Relaxed crystal structures

Pt3P7 (R-3), relaxed in r2SCAN+rVV10:
{"group": "R-3", "cell": {"a": 7.952, "c": 9.662}, "sites": [["Pt", "9d", 0.5, 0, 0.5], ["P", "3b", 0, 0, 0.5], ["P", "18f", 0.0175, 0.2648, 0.367]]}

Pt3P7 (Pca21), relaxed in r2SCAN+rVV10:
{"group": "Pca2_1", "cell": {"a": 5.706, "b": 39.965, "c": 5.696}, "sites": [["Pt", "4a", 0.5, 0.0358, 0], ["Pt", "4a", 0, 0.1073, 0], ["Pt", "4a", 0.5, 0.1788, 0], ["Pt", "4a", 0, 0.2503, 0], ["Pt", "4a", 0.4994, 0.3218, -0.0001], ["Pt", "4a", -0.0031, 0.3938, -0.0032], ["P", "4a", 0.3898, 0.02, 0.39], ["P", "4a", 0.6102, 0.0516, 0.6101], ["P", "4a", 0.3898, 0.0915, 0.1101], ["P", "4a", 0.6102, 0.1231, 0.89], ["P", "4a", 0.3898, 0.163, 0.3899], ["P", "4a", 0.6102, 0.1946, 0.61], ["P", "4a", 0.3897, 0.2345, 0.1101], ["P", "4a", 0.6102, 0.2661, 0.8899], ["P", "4a", 0.3904, 0.306, 0.3902], ["P", "4a", 0.611, 0.3376, 0.6101], ["P", "4a", 0.3858, 0.3775, 0.1098], ["P", "4a", 0.6032, 0.4089, 0.8864], ["P", "4a", 0.4148, 0.4515, 0.3899], ["P", "4a", 0.4574, 0.4589, -0.013]]}

Pt3P7 (P21/c), relaxed in r2SCAN+rVV10:
{"group": "P2_1/c", "cell": {"a": 12.792, "b": 5.73, "c": 12.8, "beta": 90.09}, "sites": [["P", "2a", 0, 0, 0], ["Pt", "2d", 0.5, 0, 0.5], ["Pt", "4e", 0.4003, -0.0016, 0.7999], ["Pt", "4e", 0.7985, -0.0017, 0.6001], ["Pt", "4e", 0.3007, 0.0013, 0.0997], ["Pt", "4e", 0.1012, 0.0002, 0.7001], ["P", "4e", 0.2349, 0.3897, 0.078], ["P", "4e", 0.6334, 0.3887, 0.8779], ["P", "4e", 0.0327, 0.3863, 0.6797], ["P", "4e", 0.4341, 0.3899, 0.4778], ["P", "4e", 0.8344, 0.393, 0.2792], ["P", "4e", 0.422, 0.1121, 0.234], ["P", "4e", 0.8198, 0.116, 0.0341], ["P", "4e", 0.222, 0.1074, 0.8347], ["P", "4e", 0.6217, 0.1089, 0.6343], ["P", "4e", 0.022, 0.1044, 0.433]]}

Pt3P7 (P21/c), relaxed in r2SCAN+rVV10:
{"group": "P2_1/c", "cell": {"a": 28.618, "b": 5.718, "c": 5.725, "beta": 90.25}, "sites": [["Pt", "2a", 0, 0, 0], ["Pt", "4e", 0.0998, 0, 0.5021], ["Pt", "4e", 0.1995, 0.0001, 0.0042], ["Pt", "4e", 0.2992, 0.0002, 0.5069], ["Pt", "4e", 0.3983, 0.0019, 0.0065], ["P", "2d", 0.5, 0, 0.5], ["P", "4e", 0.0219, 0.1102, 0.6108], ["P", "4e", 0.0778, 0.6102, 0.6119], ["P", "4e", 0.1217, 0.1102, 0.8922], ["P", "4e", 0.1776, 0.6102, 0.8934], ["P", "4e", 0.2214, 0.1102, 0.6149], ["P", "4e", 0.2774, 0.6105, 0.6171], ["P", "4e", 0.321, 0.1101, 0.8969], ["P", "4e", 0.3774, 0.6093, 0.8981], ["P", "4e", 0.4206, 0.112, 0.6219], ["P", "4e", 0.4776, 0.6053, 0.6071]]}

Pt3P7 (Pc), relaxed in r2SCAN+rVV10:
{"group": "Pc", "cell": {"a": 39.788, "b": 5.706, "c": 5.697, "beta": 91.79}, "sites": [["Pt", "2a", 0.0358, 0.25, 0.009], ["Pt", "2a", 0.1077, 0.75, 0.0246], ["Pt", "2a", 0.1795, 0.25, 0.0403], ["Pt", "2a", 0.2514, 0.7499, 0.056], ["Pt", "2a", 0.3232, 0.2494, 0.0717], ["Pt", "2a", 0.3956, 0.7469, 0.0842], ["Pt", "2a", -0.0361, 0.75, -0.0067], ["Pt", "2a", -0.1079, 0.25, -0.0224], ["Pt", "2a", -0.1798, 0.75, -0.0381], ["Pt", "2a", -0.2517, 0.25, -0.0537], ["Pt", "2a", -0.3235, 0.7494, -0.0694], ["Pt", "2a", -0.3959, 0.2468, -0.0884], ["P", "2a", 0.0199, 0.1399, 0.3955], ["P", "2a", 0.0517, 0.3602, 0.6225], ["P", "2a", 0.0918, 0.1399, 0.1312], ["P", "2a", 0.1235, 0.3602, 0.9181], ["P", "2a", 0.1637, 0.1399, 0.4268], ["P", "2a", 0.1954, 0.3602, 0.6538], ["P", "2a", 0.2355, 0.1398, 0.1626], ["P", "2a", 0.2673, 0.3602, 0.9493], ["P", "2a", 0.3074, 0.1404, 0.4585], ["P", "2a", 0.3391, 0.3609, 0.6853], ["P", "2a", 0.3792, 0.1358, 0.1936], ["P", "2a", 0.4108, 0.3531, 0.9772], ["P", "2a", 0.4536, 0.1646, 0.4896], ["P", "2a", 0.461, 0.2079, 0.0887], ["P", "2a", -0.0202, 0.6398, 0.3867], ["P", "2a", -0.0519, 0.8601, 0.5999], ["P", "2a", -0.0921, 0.6398, 0.0911], ["P", "2a", -0.1238, 0.8601, 0.8642], ["P", "2a", -0.1639, 0.6398, 0.3554], ["P", "2a", -0.1956, 0.8601, 0.5685], ["P", "2a", -0.2358, 0.6398, 0.0598], ["P", "2a", -0.2675, 0.8601, 0.8327], ["P", "2a", -0.3076, 0.6404, 0.3243], ["P", "2a", -0.3394, 0.8609, 0.5372], ["P", "2a", -0.3794, 0.6358, 0.0283], ["P", "2a", -0.4109, 0.8533, 0.7978], ["P", "2a", -0.454, 0.665, 0.2918], ["P", "2a", -0.4611, 0.7075, -0.1115]]}

Pt3P7 (P1), relaxed in r2SCAN+rVV10:
{"group": "P1", "cell": {"a": 5.707, "b": 5.697, "c": 39.537, "alpha": 92, "beta": 91.95, "gamma": 90.02}, "sites": [["Pt", "1a", 0.51, 0.009, 0.0361], ["Pt", "1a", 0.01, 0.509, 0.0361], ["Pt", "1a", 0.9929, 0.9915, -0.0363], ["Pt", "1a", 0.4929, 0.4915, -0.0363], ["Pt", "1a", 0.0271, 0.0265, 0.1085], ["Pt", "1a", 0.5271, 0.5265, 0.1085], ["Pt", "1a", 0.4758, 0.974, -0.1086], ["Pt", "1a", 0.9758, 0.474, -0.1086], ["Pt", "1a", 0.5442, 0.044, 0.1808], ["Pt", "1a", 0.0442, 0.544, 0.1808], ["Pt", "1a", 0.9587, 0.9564, -0.181], ["Pt", "1a", 0.4587, 0.4564, -0.181], ["Pt", "1a", 0.0613, 0.0615, 0.2532], ["Pt", "1a", 0.5614, 0.5615, 0.2532], ["Pt", "1a", 0.4415, 0.9389, -0.2534], ["Pt", "1a", 0.9417, 0.4389, -0.2534], ["Pt", "1a", 0.5778, 0.079, 0.3255], ["Pt", "1a", 0.0791, 0.5791, 0.3255], ["Pt", "1a", 0.9238, 0.9214, -0.3257], ["Pt", "1a", 0.4251, 0.4214, -0.3257], ["Pt", "1a", 0.0923, 0.0936, 0.3985], ["Pt", "1a", 0.5991, 0.5937, 0.3985], ["Pt", "1a", 0.4035, 0.9008, -0.3987], ["Pt", "1a", 0.9108, 0.4007, -0.3986], ["P", "1a", 0.396, 0.3951, 0.0201], ["P", "1a", 0.1164, 0.8951, 0.0201], ["P", "1a", 0.8865, 0.3853, -0.0203], ["P", "1a", 0.6069, 0.8853, -0.0203], ["P", "1a", 0.624, 0.6229, 0.0521], ["P", "1a", 0.9036, 0.1229, 0.0521], ["P", "1a", 0.0994, 0.5977, -0.0522], ["P", "1a", 0.3789, 0.0977, -0.0523], ["P", "1a", 0.4131, 0.1327, 0.0925], ["P", "1a", 0.1336, 0.6327, 0.0925], ["P", "1a", 0.8694, 0.0879, -0.0927], ["P", "1a", 0.5898, 0.5879, -0.0927], ["P", "1a", 0.6411, 0.9204, 0.1244], ["P", "1a", 0.9207, 0.4203, 0.1244], ["P", "1a", 0.0822, 0.8601, -0.1246], ["P", "1a", 0.3618, 0.3601, -0.1246], ["P", "1a", 0.4302, 0.4301, 0.1649], ["P", "1a", 0.1506, 0.9301, 0.1649], ["P", "1a", 0.8523, 0.3503, -0.165], ["P", "1a", 0.5727, 0.8503, -0.165], ["P", "1a", 0.6582, 0.6579, 0.1968], ["P", "1a", 0.9378, 0.1579, 0.1968], ["P", "1a", 0.0652, 0.5626, -0.197], ["P", "1a", 0.3447, 0.0626, -0.197], ["P", "1a", 0.4473, 0.1677, 0.2372], ["P", "1a", 0.1678, 0.6677, 0.2372], ["P", "1a", 0.8352, 0.0528, -0.2374], ["P", "1a", 0.5556, 0.5529, -0.2374], ["P", "1a", 0.6753, 0.9553, 0.2692], ["P", "1a", 0.9549, 0.4553, 0.2692], ["P", "1a", 0.048, 0.825, -0.2694], ["P", "1a", 0.3276, 0.325, -0.2694], ["P", "1a", 0.465, 0.4653, 0.3096], ["P", "1a", 0.1842, 0.9654, 0.3096], ["P", "1a", 0.8187, 0.3155, -0.3098], ["P", "1a", 0.5378, 0.8155, -0.3098], ["P", "1a", 0.6933, 0.693, 0.3416], ["P", "1a", 0.9713, 0.193, 0.3416], ["P", "1a", 0.0317, 0.5277, -0.3417], ["P", "1a", 0.3097, 0.0275, -0.3418], ["P", "1a", 0.4775, 0.2025, 0.3819], ["P", "1a", 0.206, 0.7026, 0.3819], ["P", "1a", 0.7968, 0.0175, -0.3821], ["P", "1a", 0.5255, 0.5177, -0.3821], ["P", "1a", 0.7027, 0.9867, 0.4136], ["P", "1a", -0.0038, 0.487, 0.4137], ["P", "1a", 1.0059, 0.7867, -0.414], ["P", "1a", 0.3004, 0.2864, -0.4137], ["P", "1a", 0.522, 0.4998, 0.4568], ["P", "1a", 0.1929, -0.0003, 0.457], ["P", "1a", 0.8112, 0.279, -0.4571], ["P", "1a", 0.4787, 0.779, -0.457], ["P", "1a", 0.5662, 0.1005, 0.4639], ["P", "1a", 0.152, 0.5996, 0.4643], ["P", "1a", 0.8487, 0.8762, -0.4647], ["P", "1a", 0.4386, 0.3765, -0.464]]}

PtP2 (C2/c), relaxed in r2SCAN+rVV10:
{"group": "C2/c", "cell": {"a": 6.962, "b": 5.827, "c": 5.828, "beta": 121.92}, "sites": [["Pt", "4d", 0.25, 0.25, 0.5], ["P", "8f", 0.1852, 0.1241, 0.8324]]}

Pt9SiP20 (P21/c), relaxed in r2SCAN+rVV10:
{"group": "P2_1/c", "cell": {"a": 28.566, "b": 5.714, "c": 5.716, "beta": 89.93}, "sites": [["Pt", "2a", 0, 0, 0], ["Pt", "4e", 0.1, 0, 0.4994], ["Pt", "4e", 0.1999, 0.0001, -0.0013], ["Pt", "4e", 0.2998, 0.0003, 0.4987], ["Pt", "4e", 0.3994, 0.0002, -0.0034], ["Si", "2d", 0.5, 0, 0.5], ["P", "4e", 0.022, 0.1102, 0.6101], ["P", "4e", 0.0779, 0.6102, 0.6098], ["P", "4e", 0.122, 0.1102, 0.889], ["P", "4e", 0.1779, 0.6103, 0.8886], ["P", "4e", 0.2219, 0.1102, 0.6088], ["P", "4e", 0.2779, 0.6105, 0.6092], ["P", "4e", 0.3218, 0.11, 0.8879], ["P", "4e", 0.3781, 0.609, 0.8887], ["P", "4e", 0.4217, 0.1122, 0.6099], ["P", "4e", 0.4778, 0.6079, 0.6091]]}
